Relaxed structures: P42/mnm TaO2(100) on I41/a CaZnF4(112)

7 cells of TaO2(100) on 2 of CaZnF4(112), with [012] along [1-10]; the film is strained by +0.9% and −1.9% in the plane and +0.7% along its normal. The learned potential PET-MAD placed the film on the substrate, for up to three pairs of terminations. DFT then relaxed up to 6 Å on each side of the interface, with the rest of the substrate held and the rest of the film rigid, and the same atoms of each slab alone.

The strained slab of P42/mnm TaO2(100) alone (70 O and 35 Ta atoms), relaxed in r2SCAN+rVV10:
105
Lattice="0 7.4097 0 -13.1973 0 0 0 0 25.6" pbc="T T F"
O -7.29 3.082 6.548
O -0.063 4.305 6.639
O -1.875 2.297 6.666
O -9.696 1.362 6.935
O -4.001 0.357 6.969
O -5.858 5.605 6.952
O -11.623 6.697 6.963
Ta -2.431 1.026 7.936
Ta -8.111 2.023 7.941
Ta -12.088 5.04 7.9
Ta -6.346 3.965 7.985
Ta -10.247 7.378 8.046
Ta -0.736 3.097 8.129
Ta -4.553 6.334 8.059
O -10.145 5.425 8.614
O -8.308 0.107 8.72
O -0.577 1.157 8.734
O -4.446 4.418 8.727
O -2.595 6.495 8.685
O -6.287 2.082 8.754
O -11.961 3.235 8.759
O -3.519 1.777 9.319
O -9.226 2.818 9.297
O -7.345 4.937 9.303
O -13.022 5.948 9.298
O -1.805 3.964 9.379
O -11.15 0.753 9.484
O -5.553 7.066 9.463
Ta -9.176 4.652 10.334
Ta -13.018 0.324 10.429
Ta -5.317 1.549 10.432
Ta -10.981 2.649 10.439
Ta -3.62 3.535 10.41
Ta -1.597 5.813 10.399
Ta -7.416 6.689 10.416
O -7.218 1.124 11.322
O -12.826 2.238 11.33
O -11.026 4.417 11.336
O -3.464 5.422 11.321
O -9.175 6.489 11.343
O -1.629 0.181 11.362
O -5.389 3.336 11.389
O -0.642 4.872 11.846
O -4.408 0.613 11.876
O -10.036 1.7 11.855
O -2.501 2.795 11.863
O -8.169 3.804 11.851
O -6.304 5.939 11.863
O -11.931 7.008 11.88
Ta -2.603 0.957 12.878
Ta -8.259 2.016 12.878
Ta -0.717 3.074 12.878
Ta -6.373 4.133 12.878
Ta -12.029 5.191 12.878
Ta -4.488 6.25 12.878
Ta -10.144 7.308 12.878
O -8.37 0.226 13.925
O -0.828 1.284 13.925
O -6.484 2.343 13.925
O -12.14 3.401 13.925
O -4.599 4.46 13.925
O -10.255 5.518 13.925
O -2.714 6.577 13.925
O -11.172 0.726 14.386
O -3.63 1.785 14.386
O -9.286 2.843 14.386
O -1.745 3.902 14.386
O -7.401 4.96 14.386
O -13.057 6.019 14.386
O -5.516 7.077 14.386
Ta -12.989 0.439 15.356
Ta -5.447 1.498 15.356
Ta -11.103 2.556 15.356
Ta -3.562 3.615 15.356
Ta -9.218 4.673 15.356
Ta -1.677 5.732 15.356
Ta -7.333 6.79 15.356
O -1.618 0.162 16.383
O -7.274 1.22 16.383
O -12.93 2.279 16.383
O -5.388 3.337 16.383
O -11.044 4.396 16.383
O -3.503 5.455 16.383
O -9.159 6.513 16.383
O -4.562 0.779 17.052
O -10.218 1.837 17.052
O -2.677 2.896 17.052
O -8.333 3.954 17.052
O -0.792 5.013 17.052
O -6.448 6.071 17.052
O -12.104 7.13 17.052
Ta -2.651 0.986 17.746
Ta -8.307 2.045 17.746
Ta -0.766 3.103 17.746
Ta -6.422 4.162 17.746
Ta -12.078 5.22 17.746
Ta -4.536 6.279 17.746
Ta -10.192 7.337 17.746
O -8.925 0.694 18.994
O -1.384 1.752 18.994
O -7.04 2.811 18.994
O -12.695 3.869 18.994
O -5.154 4.928 18.994
O -10.81 5.986 18.994
O -3.269 7.045 18.994
